Relaxed structures: P63/mcm Zr5Ge3(0001) on Fm-3m Au(111)

1 cell of Zr5Ge3(0001) on 7 of Au(111), with [2-1-10] along [2-31]; the film is strained by −4.6% and −4.6% in the plane and +3.0% along its normal. The learned potential PET-MAD placed the film on the substrate, for up to three pairs of terminations. DFT then relaxed up to 6 Å on each side of the interface, with the rest of the substrate held and the rest of the film rigid, and the same atoms of each slab alone.

The interface (35 Au, 15 Ge and 25 Zr atoms), relaxed in r2SCAN+rVV10:
75
Lattice="-1.4537 7.5535 0 -5.8147 -5.0357 0 0 0 38.4" pbc="T T F"
Au -5.813 -3.36 7.023
Au -4.359 -0.842 7.023
Au -1.452 -0.842 7.023
Au -5.813 1.676 7.023
Au -2.906 1.676 7.023
Au -4.359 4.194 7.023
Au -1.452 4.194 7.023
Au -4.361 -2.522 9.451
Au -5.814 -0.004 9.451
Au -2.907 -0.004 9.451
Au -4.361 2.514 9.451
Au -1.454 2.514 9.451
Au -2.907 5.032 9.451
Au -1.453 7.55 9.451
Au -5.815 -1.679 11.822
Au -2.907 -1.679 11.822
Au -4.361 0.839 11.822
Au -1.454 0.839 11.822
Au -5.815 3.357 11.822
Au -2.907 3.357 11.822
Au -1.454 5.875 11.822
Au -1.483 4.113 14.049
Au -2.916 0.074 14.065
Au -4.072 2.697 14.142
Au -4.76 -2.429 14.244
Au -1.483 7.342 14.17
Au -5.398 0.579 15.29
Au -3.682 5.251 15.274
Au -1.298 1.806 15.569
Au -5.449 3.219 16.454
Au -3.27 -0.259 16.841
Au -1.574 4.551 16.869
Au -5.405 -2.259 17.622
Au -0.606 -0.069 17.605
Au -2.951 2.329 17.677
Zr -5.433 0.902 18.223
Zr -3.994 5.017 18.217
Ge -4.565 -1.307 19.909
Ge -1.959 6.219 19.908
Zr -2.507 0.476 19.971
Ge -4.046 2.726 19.998
Zr -1.447 3.545 19.96
Zr -5.179 -3.933 20.114
Zr -5.464 0.851 21.299
Zr -4.001 5.077 21.298
Zr -5.456 -2.08 22.812
Ge -3.38 -0.278 22.764
Zr -0.728 -0.181 22.814
Zr -2.897 2.327 22.793
Ge -5.494 3.227 22.786
Ge -1.666 4.672 22.761
Zr -5.447 0.86 24.214
Zr -3.994 5.056 24.215
Zr -5.077 -3.969 25.656
Ge -4.624 -1.365 25.655
Zr -2.544 0.436 25.656
Ge -3.933 2.686 25.656
Zr -1.45 3.595 25.657
Ge -1.972 6.295 25.655
Zr -5.447 0.86 27.098
Zr -3.993 5.058 27.095
Zr -5.47 -2.092 28.512
Zr -0.728 -0.159 28.509
Zr -2.884 2.323 28.504
Ge -3.384 -0.288 28.551
Ge -5.484 3.226 28.555
Ge -1.664 4.687 28.559
Zr -5.444 0.862 30.059
Zr -4.002 5.061 30.061
Zr -5.097 -3.957 31.291
Zr -2.532 0.456 31.28
Ge -3.947 2.692 31.34
Zr -1.45 3.58 31.287
Ge -1.97 6.285 31.333
Ge -4.614 -1.352 31.355

The strained slab of P63/mcm Zr5Ge3(0001) alone (15 Ge and 25 Zr atoms), relaxed in r2SCAN+rVV10:
40
Lattice="-1.4537 7.5535 0 -5.8147 -5.0357 0 0 0 25.92" pbc="T T F"
Zr -5.459 0.852 6.429
Zr -3.987 5.075 6.429
Ge -4.583 -1.328 7.718
Ge -3.984 2.707 7.679
Ge -1.96 6.249 7.73
Zr -5.136 -3.944 8.168
Zr -2.505 0.476 8.167
Zr -1.441 3.545 8.165
Zr -5.441 0.868 9.333
Zr -3.994 5.053 9.334
Ge -3.37 -0.281 10.814
Ge -5.491 3.228 10.817
Ge -1.653 4.674 10.812
Zr -5.447 -2.079 10.897
Zr -0.72 -0.184 10.895
Zr -2.886 2.326 10.902
Zr -5.442 0.861 12.264
Zr -3.989 5.057 12.264
Zr -5.071 -3.968 13.705
Ge -4.618 -1.364 13.704
Zr -2.539 0.437 13.705
Ge -3.928 2.687 13.705
Zr -1.445 3.596 13.706
Ge -1.966 6.296 13.704
Zr -5.442 0.861 15.147
Zr -3.987 5.059 15.144
Zr -5.465 -2.091 16.562
Ge -3.379 -0.287 16.6
Zr -0.723 -0.158 16.558
Zr -2.879 2.324 16.553
Ge -5.479 3.228 16.604
Ge -1.659 4.688 16.608
Zr -5.439 0.863 18.108
Zr -3.996 5.062 18.11
Zr -5.092 -3.956 19.34
Zr -2.526 0.457 19.329
Zr -1.444 3.581 19.336
Ge -4.609 -1.351 19.404
Ge -3.942 2.693 19.389
Ge -1.964 6.286 19.382

The interface (35 Au, 15 Ge and 25 Zr atoms), relaxed in r2SCAN+rVV10:
75
Lattice="-1.4537 7.5535 0 -5.8147 -5.0357 0 0 0 38.4" pbc="T T F"
Au -5.813 -3.36 6.582
Au -4.359 -0.842 6.582
Au -1.452 -0.842 6.582
Au -5.813 1.676 6.582
Au -2.906 1.676 6.582
Au -4.359 4.194 6.582
Au -1.452 4.194 6.582
Au -4.361 -2.522 9.01
Au -5.814 -0.004 9.01
Au -2.907 -0.004 9.01
Au -4.361 2.514 9.01
Au -1.454 2.514 9.01
Au -2.907 5.032 9.01
Au -1.453 7.55 9.01
Au -5.815 -1.679 11.382
Au -2.907 -1.679 11.382
Au -4.361 0.839 11.382
Au -1.454 0.839 11.382
Au -5.815 3.357 11.382
Au -2.907 3.357 11.382
Au -1.454 5.875 11.382
Au -5.955 -3.386 13.72
Au -1.329 -0.943 13.718
Au -3.001 1.689 13.744
Au -5.761 1.833 13.722
Au -1.411 4.104 13.74
Au -4.286 4.284 13.741
Au -4.351 -0.842 14.185
Au -4.479 -3.353 15.958
Au -2.133 0.28 15.959
Au -6.428 0.5 15.955
Au -4.094 2.152 16.547
Au -1.254 2.896 16.539
Au -3.32 4.969 16.542
Zr -4.341 -0.865 17.149
Au -7.26 2.488 17.592
Ge -5.827 -2.667 18.971
Ge -2.044 -1.251 18.981
Ge -5.162 1.322 18.971
Zr -2.491 1.436 18.951
Zr -4.726 3.934 18.951
Zr -1.45 4.622 18.954
Zr -4.348 -0.863 20.288
Zr -7.248 2.491 20.365
Ge -4.288 -3.226 21.802
Ge -6.417 0.267 21.805
Ge -2.326 0.364 21.8
Zr -4.34 2.078 21.804
Zr -1.08 2.701 21.797
Zr -3.25 5.215 21.804
Zr -4.344 -0.864 23.232
Zr -7.252 2.492 23.244
Ge -5.86 -2.691 24.671
Ge -2.007 -1.264 24.671
Ge -5.169 1.359 24.672
Zr -2.526 1.437 24.672
Zr -4.715 3.964 24.673
Zr -1.431 4.595 24.672
Zr -4.345 -0.865 26.112
Zr -7.253 2.493 26.112
Zr -4.334 2.071 27.534
Zr -1.085 2.713 27.535
Zr -3.263 5.204 27.533
Ge -4.318 -3.249 27.58
Ge -6.426 0.297 27.574
Ge -2.298 0.351 27.576
Zr -4.346 -0.862 28.954
Zr -7.259 2.486 29.149
Zr -2.53 1.487 30.229
Zr -4.672 3.936 30.226
Zr -1.486 4.569 30.227
Ge -5.803 -2.696 30.507
Ge -2.035 -1.206 30.536
Ge -5.204 1.312 30.519
Zr -4.354 -0.866 31.831

The strained slab of P63/mcm Zr5Ge3(0001) alone (15 Ge and 25 Zr atoms), relaxed in r2SCAN+rVV10:
40
Lattice="-1.4537 7.5535 0 -5.8147 -5.0357 0 0 0 28" pbc="T T F"
Zr -4.324 -0.875 6.813
Ge -5.81 -2.721 8.028
Ge -5.198 1.332 8.03
Ge -1.992 -1.228 8.061
Zr -2.524 1.475 8.45
Zr -4.654 3.938 8.45
Zr -1.455 4.558 8.451
Zr -7.236 2.491 9.486
Zr -4.34 -0.87 9.667
Ge -4.3 -3.257 11.092
Ge -6.424 0.295 11.09
Ge -2.286 0.356 11.09
Zr -4.329 2.063 11.155
Zr -1.067 2.708 11.155
Zr -3.255 5.216 11.167
Zr -4.339 -0.868 12.545
Zr -7.244 2.488 12.552
Ge -5.854 -2.694 13.996
Ge -2 -1.267 13.996
Ge -5.162 1.356 13.997
Zr -2.52 1.434 13.997
Zr -4.708 3.961 13.998
Zr -1.424 4.592 13.997
Zr -4.338 -0.868 15.437
Zr -7.246 2.489 15.437
Ge -4.311 -3.252 16.905
Ge -6.42 0.294 16.899
Ge -2.291 0.348 16.901
Zr -4.327 2.068 16.86
Zr -1.078 2.71 16.86
Zr -3.256 5.201 16.858
Zr -4.339 -0.865 18.279
Zr -7.253 2.483 18.474
Zr -2.523 1.484 19.554
Zr -4.665 3.933 19.551
Zr -1.479 4.566 19.552
Ge -5.797 -2.699 19.832
Ge -5.197 1.308 19.844
Ge -2.029 -1.21 19.861
Zr -4.347 -0.869 21.156

The interface (35 Au, 15 Ge and 25 Zr atoms), relaxed in r2SCAN+rVV10:
75
Lattice="-1.4537 7.5535 0 -5.8147 -5.0357 0 0 0 38.4" pbc="T T F"
Au -5.813 -3.36 6.808
Au -4.359 -0.842 6.808
Au -1.452 -0.842 6.808
Au -5.813 1.676 6.808
Au -2.906 1.676 6.808
Au -4.359 4.194 6.808
Au -1.452 4.194 6.808
Au -4.361 -2.522 9.236
Au -5.814 -0.004 9.236
Au -2.907 -0.004 9.236
Au -4.361 2.514 9.236
Au -1.454 2.514 9.236
Au -2.907 5.032 9.236
Au -1.453 7.55 9.236
Au -5.815 -1.679 11.607
Au -2.907 -1.679 11.607
Au -4.361 0.839 11.607
Au -1.454 0.839 11.607
Au -5.815 3.357 11.607
Au -2.907 3.357 11.607
Au -1.454 5.875 11.607
Au -5.795 -3.381 13.928
Au -1.476 -0.837 13.931
Au -2.886 1.701 13.931
Au -4.416 -0.859 14.027
Au -5.757 1.64 14.023
Au -4.357 4.198 13.953
Au -1.439 4.262 14.01
Au -2.948 0.039 16.268
Au -1.374 2.549 16.254
Au -1.461 7.483 16.264
Au -4.365 -2.626 16.377
Au -4.257 2.547 16.376
Au -2.978 5.089 16.378
Au -5.807 0.002 16.932
Ge -5.764 -2.372 18.69
Ge -3.776 1.194 18.697
Ge -2.044 6.171 18.698
Zr -3.251 -1.452 18.762
Zr -5.827 2.912 18.759
Zr -2.507 3.536 18.756
Zr -5.802 -0.018 20.027
Zr -1.438 0.829 19.99
Ge -3.461 -0.401 21.536
Ge -6.635 2.207 21.535
Ge -1.493 3.19 21.535
Zr -4.706 -2.74 21.607
Zr -3.987 2.296 21.605
Zr -2.895 5.439 21.607
Zr -5.802 -0.014 22.995
Zr -1.439 0.825 22.991
Ge -5.741 -2.384 24.437
Zr -3.258 -1.475 24.438
Ge -3.78 1.225 24.436
Zr -5.806 2.92 24.437
Zr -2.524 3.551 24.437
Ge -2.071 6.155 24.436
Zr -5.802 -0.013 25.877
Zr -1.441 0.826 25.877
Zr -4.705 -2.745 27.313
Ge -3.471 -0.388 27.315
Ge -6.645 2.194 27.313
Zr -3.989 2.307 27.313
Ge -1.482 3.189 27.31
Zr -2.905 5.435 27.314
Zr -5.806 -0.014 28.771
Zr -1.441 0.827 28.771
Zr -3.255 -1.517 29.969
Zr -5.78 2.945 29.971
Zr -2.568 3.566 29.966
Ge -5.797 -2.366 30.328
Ge -3.771 1.17 30.322
Ge -2.033 6.19 30.328
Zr -5.805 -0.015 31.624
Zr -1.447 0.825 31.625

The strained slab of P63/mcm Zr5Ge3(0001) alone (15 Ge and 25 Zr atoms), relaxed in r2SCAN+rVV10:
40
Lattice="-1.4537 7.5535 0 -5.8147 -5.0357 0 0 0 25.92" pbc="T T F"
Ge -5.728 -2.395 6.419
Ge -3.779 1.227 6.415
Ge -2.077 6.143 6.411
Zr -3.256 -1.478 6.626
Zr -5.806 2.911 6.627
Zr -2.519 3.544 6.616
Zr -5.802 -0.018 7.739
Zr -1.439 0.818 7.74
Ge -3.466 -0.403 9.309
Ge -6.635 2.195 9.311
Ge -1.485 3.185 9.305
Zr -4.708 -2.748 9.371
Zr -3.983 2.289 9.369
Zr -2.893 5.435 9.368
Zr -5.801 -0.02 10.767
Zr -1.44 0.82 10.767
Ge -5.74 -2.39 12.212
Zr -3.257 -1.481 12.213
Ge -3.779 1.219 12.21
Zr -5.805 2.914 12.212
Zr -2.523 3.544 12.212
Ge -2.07 6.149 12.211
Zr -5.801 -0.019 13.652
Zr -1.44 0.82 13.652
Zr -4.704 -2.751 15.088
Ge -3.47 -0.394 15.09
Ge -6.644 2.187 15.087
Zr -3.988 2.3 15.087
Ge -1.481 3.183 15.085
Zr -2.904 5.429 15.088
Zr -5.805 -0.02 16.546
Zr -1.44 0.821 16.545
Zr -3.254 -1.523 17.744
Zr -5.779 2.939 17.746
Zr -2.568 3.56 17.741
Ge -5.796 -2.373 18.102
Ge -3.771 1.164 18.096
Ge -2.032 6.184 18.102
Zr -5.804 -0.021 19.399
Zr -1.446 0.818 19.399
